Relaxed structures: amorphous Fe49B33Co18

A learned potential made each cell by melting and quenching, and DFT then relaxed it at 0 K.

A cell of the glass, with its volume free (B32Co18Fe48), relaxed in r2SCAN:
98
Lattice="9.7338 0 0 0 9.7338 0 0 0 9.7338" pbc="T T T"
Fe 8.552 3.361 0.023
Fe 6.959 5.179 0.022
Fe 3.623 3.787 0.242
B 7.517 7.4 0.218
Fe 7.685 1.07 0.749
Fe 3.57 1.299 0.738
Fe 6.04 2.889 0.746
Fe 9.069 6.115 0.699
Fe 3.438 6.377 0.827
B 2.536 9.201 0.902
Fe 1.36 4.865 1.026
Fe 1.138 7.667 1.044
B 6.633 8.81 0.974
Co 0.899 0.686 1.27
Fe 8.734 8.663 1.263
Fe 4.588 8.727 1.719
Co 5.12 4.741 1.822
Fe 6.385 6.863 1.946
Co 9.576 2.869 2.012
Co 2.327 2.751 2.124
Fe 5.857 0.957 2.233
B 4.384 2.836 2.162
B 3.044 4.756 2.239
B 2.743 8.037 2.22
B 7.561 2.425 2.408
B 9.559 5.005 2.422
Co 7.612 4.521 2.473
B 2.492 0.163 2.564
B 7.169 8.8 2.83
Co 8.587 0.68 2.877
Fe 8.87 7.046 2.94
Fe 1.811 6.465 3.057
Fe 4.295 6.531 3.18
Co 0.806 8.858 3.51
Fe 3.876 1.345 3.61
Fe 5.96 3.043 3.636
B 5.861 5.107 3.571
Fe 1.14 1.568 3.673
Fe 1.238 4.237 3.669
Co 3.821 4.007 3.956
Co 3.288 8.577 3.999
B 8.887 5.13 4.136
Fe 6.961 6.651 4.305
Co 5.63 8.687 4.257
Fe 6.885 0.986 4.483
Fe 8.748 2.876 4.472
B 7.216 4.475 4.524
B 9.31 0.586 4.69
Fe 8.145 8.622 4.815
Co 0.245 6.778 4.944
B 4.824 6.973 5.118
Fe 2.905 5.919 5.241
B 1.906 7.919 5.206
B 4.409 0.237 5.307
Fe 2.303 0.39 5.497
Fe 2.194 2.98 5.558
Co 5.505 5.085 5.626
B 0.431 1.658 5.716
Co 4.68 2.256 5.807
Fe 0.551 4.751 5.909
Fe 6.909 3.01 6.119
B 3.908 4.154 6.214
Co 8.026 5.305 6.16
Fe 0.369 8.928 6.226
Co 3.819 8.231 6.348
Fe 6.082 0.134 6.629
Fe 8.396 0.821 6.58
Fe 6.221 7.43 6.618
B 9.36 6.892 6.816
B 2.391 4.778 6.925
B 8.189 8.368 6.938
Fe 1.732 6.882 7.155
Co 9.071 2.991 7.259
Fe 1.342 1.386 7.475
B 1.256 3.551 7.539
B 1.98 9.096 7.519
Fe 3.799 0.685 7.559
B 6.332 5.589 7.551
Fe 4.065 5.941 7.714
Fe 3.199 3.005 7.824
B 7.565 4.279 7.949
B 5.018 8.601 7.916
Co 5.439 3.885 8.017
Fe 7.897 6.676 8.156
Fe 6.94 1.93 8.286
Fe 0.01 5.171 8.296
Fe 0.167 8.04 8.617
B 2.112 4.758 8.722
Co 7.425 9.05 8.662
Fe 9.373 0.843 8.938
B 4.769 2.179 8.879
Fe 3.175 8.208 8.93
B 1.782 0.114 9.176
B 1.561 6.394 9.261
Fe 5.565 7.275 9.294
Fe 5.408 0.272 9.42
Fe 1.264 2.74 9.517
B 4.975 5.281 9.563

A cell of the glass, with its volume free (B34Co18Fe50), relaxed in r2SCAN:
102
Lattice="9.8504 0 0 0 9.8504 0 0 0 9.8504" pbc="T T T"
B 5.403 2.218 0.314
B 5.181 7.401 0.331
Fe 3.973 5.542 0.43
B 8.544 9.252 0.395
Fe 2.912 3.425 0.458
Co 7.388 7.558 0.592
B 2.987 1.163 0.896
Fe 8.917 1.382 0.922
B 4.689 0.794 1.045
Fe 1.599 9.436 1.027
Fe 0.565 3.735 1.281
B 1.286 7.378 1.418
Fe 5.682 3.955 1.549
B 7.333 5.451 1.485
Fe 9.413 6.092 1.485
Fe 3.407 7.548 1.599
B 7.637 9.548 1.821
Co 8.167 3.532 2.035
Fe 5.639 8.816 2.043
Fe 6.397 1.461 2.198
Co 2.034 5.642 2.167
Co 5.501 6.35 2.177
Fe 9.518 8.655 2.227
Fe 1.423 1.589 2.323
B 3.772 4.622 2.268
Fe 4.002 2.438 2.428
Fe 3.57 0.102 2.764
B 0.588 6.827 3.019
Fe 7.756 7.081 2.96
Co 8.616 1.189 3.234
B 9.803 3.004 3.227
Fe 2.076 3.626 3.413
B 3.658 6.341 3.442
Fe 6.853 4.833 3.548
B 4.258 8.003 3.488
B 5.701 2.972 3.58
Fe 9.622 5.081 3.643
Fe 2.039 8.107 3.596
B 1.823 0.266 3.872
Fe 7.354 9.207 3.987
B 4.806 1.496 4.069
B 0.1 9.565 4.11
Co 4.407 4.54 4.174
Co 2.002 5.724 4.557
Fe 5.783 6.91 4.586
Fe 9.57 7.608 4.64
Fe 0.496 1.643 4.667
B 7.986 6.073 4.726
Co 5.076 9.465 4.675
Fe 6.806 1.568 4.841
Fe 8.322 3.477 4.798
Fe 2.849 1.825 4.932
B 6.072 3.561 5.177
B 2.916 4.125 5.479
B 1.501 7.287 5.641
Fe 3.651 7.29 5.563
Fe 0.887 3.686 5.673
Fe 1.569 9.431 5.827
Co 8.831 0.003 5.877
Fe 9.466 5.697 6.082
Fe 7.532 7.705 6.078
B 8.688 2.017 6.215
Fe 6.794 5.184 6.211
B 5.515 8.317 6.264
Fe 4.779 1.806 6.427
Co 4.379 4.994 6.694
B 5.488 6.693 6.839
Co 6.845 2.842 6.931
Fe 6.467 0.197 6.989
B 2.832 1.028 6.97
Fe 1.97 5.685 7.037
Fe 0.843 1.686 7.088
Co 0.197 7.773 7.12
B 2.317 7.856 7.077
Co 3.959 9.216 7.142
Fe 2.856 3.117 7.317
Fe 8.899 3.785 7.441
B 0.065 9.714 7.567
Co 7.982 6.415 7.997
Fe 8.489 1.363 8.222
B 7.074 4.471 8.155
B 0.137 5.925 8.194
Co 5.929 8.024 8.338
Fe 8.156 8.827 8.259
B 6.023 1.786 8.394
Fe 3.724 6.956 8.377
Fe 1.91 9.374 8.387
Fe 1.059 3.938 8.548
B 3.128 4.811 8.559
Fe 4.989 3.699 8.676
Fe 3.99 1.344 8.785
B 0.043 0.01 9.344
Fe 1.302 1.727 9.544
B 9.302 2.941 9.475
Fe 6.196 5.683 9.517
Co 7.217 2.972 9.573
Fe 8.699 4.92 9.615
Fe 0.009 7.683 9.565
Co 1.626 5.87 9.661
B 2.205 7.824 9.717
Fe 6.468 0.24 9.793
Co 4.023 9.048 9.782

A cell of the glass, with its volume free (B32Co18Fe48), relaxed in r2SCAN:
98
Lattice="9.7914 0 0 0 9.7914 0 0 0 9.7914" pbc="T T T"
Co 4.217 6.573 0.146
Co 4.476 1.641 0.192
B 9.598 1.915 0.378
Fe 7.483 2.578 0.423
B 0.408 6.105 0.411
Fe 3.749 4.108 0.794
Fe 6.861 8.363 0.768
Fe 1.825 2.609 1.026
Fe 5.901 4.907 0.972
Fe 8.395 0.431 1.224
Co 9.437 4.304 1.186
Fe 2.181 7.687 1.201
B 5.531 2.928 1.367
Fe 7.899 6.123 1.421
B 0.238 8.885 1.615
Fe 2.966 0.383 1.786
Fe 1.887 5.288 1.772
B 5.855 6.773 1.774
Fe 4.918 8.624 1.932
B 3.917 2.399 1.997
B 9.014 2.455 1.99
B 8.389 8.249 1.964
Fe 0.708 1.02 2.383
Fe 0.09 6.924 2.362
B 2.81 3.6 2.618
Fe 7.281 3.587 2.6
Co 4.073 6.162 2.624
B 7.101 9.443 2.735
Fe 5.578 1.39 2.942
B 3.116 8.331 2.928
B 1.378 8.677 2.868
B 6.35 5.544 2.992
Fe 4.879 3.904 3.261
Fe 0.717 3.402 3.35
Co 8.06 1.493 3.487
Fe 7.118 7.476 3.516
B 4.092 9.698 3.544
B 0.813 5.475 3.576
Fe 9.173 9.192 3.615
Fe 8.569 5.284 3.713
Fe 2.97 1.899 3.798
Co 2.019 6.985 3.926
B 5.828 9.266 3.942
B 6.424 2.872 4.395
Fe 2.74 4.66 4.405
B 6.717 4.618 4.453
Fe 4.392 7.748 4.471
Fe 2.223 9.394 4.573
Fe 0.616 1.389 4.785
Co 9.381 7.163 4.795
Fe 8.512 3.194 5.178
Fe 6.494 1.213 5.441
Fe 5.014 5.591 5.425
B 0.337 8.985 5.393
B 3.075 6.601 5.548
Fe 4.449 0.224 5.553
Fe 0.691 5.279 5.642
Fe 4.166 2.915 5.679
B 2.626 1.268 5.764
Fe 6.477 8.194 5.789
Co 8.565 0.578 5.959
Co 7.726 5.929 6.111
Fe 1.684 3.041 6.226
Co 1.522 7.588 6.392
Fe 6.525 3.853 6.467
B 9.661 2.037 6.698
Co 8.855 8.265 6.79
Fe 1.062 0.274 6.926
Fe 2.798 5.251 7.026
Fe 4.02 7.714 7.171
B 7.053 0.098 7.264
Co 9.404 4.001 7.254
B 4.645 4.152 7.29
Fe 5.379 1.754 7.506
Fe 3.299 0.701 7.624
B 5.38 9.289 7.55
Fe 7.762 2.244 7.728
Fe 5.639 5.956 7.85
Co 9.639 6.309 7.854
B 2.297 8.692 7.973
B 0.586 8.366 8.134
Fe 7.123 7.848 8.154
Co 3.203 3.084 8.337
Co 0.904 2.141 8.485
Fe 8.792 0.23 8.581
B 3.983 4.954 8.762
Co 1.993 6.859 8.842
Fe 7.824 5.007 8.872
Co 5.725 3.512 8.954
Fe 1.31 4.511 9.046
B 5.301 8.017 9.001
B 9.175 3.334 9.16
Fe 6.299 0.392 9.278
B 2.642 1.314 9.444
Co 3.64 9.004 9.469
B 6.352 6.61 9.715
Fe 1.152 9.751 9.705
Fe 9.275 7.839 9.759

A cell of the glass, with its volume free (B34Co18Fe50), relaxed in r2SCAN:
102
Lattice="9.8605 0 0 0 9.8605 0 0 0 9.8605" pbc="T T T"
Fe 8.633 2.943 0.013
Co 1.785 7.795 0.123
Co 6.529 9.322 0.287
Fe 2.875 5.699 0.503
Fe 9.433 6.576 0.617
Fe 5.322 6.904 0.694
B 0.038 0.291 0.822
Fe 0.833 2.224 0.974
B 2.04 3.828 1.182
Co 4.812 4.359 1.157
Fe 2.157 0.273 1.441
Co 7.23 1.486 1.457
B 8.346 9.52 1.504
Co 4.78 0.758 1.712
B 5.29 8.679 1.747
Fe 7.481 7.599 1.773
B 5.482 2.653 1.89
B 8.086 5.572 1.853
Fe 0.049 4.616 2.013
Fe 0.387 8.414 2.049
B 8.983 2.734 2.084
B 1.231 6.499 2.075
Co 7.196 3.771 2.152
Fe 3.218 7.811 2.195
Fe 3.294 2.514 2.32
B 4.441 5.996 2.444
Fe 9.442 0.856 2.738
Fe 2.617 5.076 2.73
B 1.381 3.32 2.887
Co 6.742 9.63 2.972
B 3.286 0.413 3.124
Fe 6.447 5.843 3.117
B 7.906 2.168 3.317
B 8.577 8.795 3.265
B 1.837 9.244 3.267
Fe 9.149 6.594 3.384
Fe 4.804 4.071 3.58
B 4.853 0.141 3.704
Fe 5.305 7.876 3.689
Co 5.945 1.953 3.766
Fe 1.654 1.43 3.867
Co 9.59 3.006 4.122
B 2.669 3.405 4.108
Fe 1.591 7.283 4.078
Fe 3.76 6.37 4.509
Fe 1.235 5.015 4.64
Fe 0.242 9.257 4.612
Fe 7.315 3.739 4.657
Co 7.457 7.979 4.773
Fe 8.085 0.841 4.89
Fe 3.822 1.803 4.934
B 7.808 5.925 4.931
Co 3.18 9.07 4.865
B 9.146 4.756 5.122
B 0.161 1.41 5.33
Co 5.726 0.033 5.486
B 5.333 3.335 5.483
Fe 5.806 5.585 5.491
Fe 3.558 4.313 5.738
Fe 1.581 2.984 5.943
Fe 9.516 6.958 5.855
B 1.306 8.385 6.071
Fe 1.806 0.717 6.442
Co 4.901 7.824 6.357
B 3.937 0.336 6.509
Co 6.595 2.245 6.533
Fe 2.31 6.582 6.459
B 7.391 6.749 6.46
B 7.315 0.436 6.717
Fe 7.805 4.728 6.734
B 4.3 5.871 6.899
Fe 9.068 2.435 6.969
Fe 9.443 9.79 7.016
Fe 0.522 4.947 7.077
Co 3.984 2.341 7.329
Co 2.833 8.718 7.438
Fe 5.523 4.121 7.531
Fe 7.33 8.48 7.547
Fe 5.401 0.302 7.973
Fe 2.926 4.551 8.003
Co 6.091 6.37 7.983
Fe 0.595 7.695 7.951
B 3.24 0.678 8.179
B 7.372 3.269 8.199
Fe 1.293 2.513 8.344
Co 8.561 6.391 8.279
B 8.835 4.314 8.41
B 1.776 6.16 8.539
Fe 3.781 6.994 8.548
Fe 7.619 1.085 8.632
B 5.574 8.165 8.711
Fe 1.443 0.124 9.046
B 9.584 1.16 9.085
B 4.308 3.611 9.085
B 4.777 5.269 9.166
Fe 0.695 4.632 9.507
B 7.19 7.409 9.457
Fe 8.926 8.804 9.476
Fe 5.96 2.553 9.629
Fe 3.319 2.004 9.809
Fe 3.952 9.161 9.81
Fe 7.138 5.092 9.856
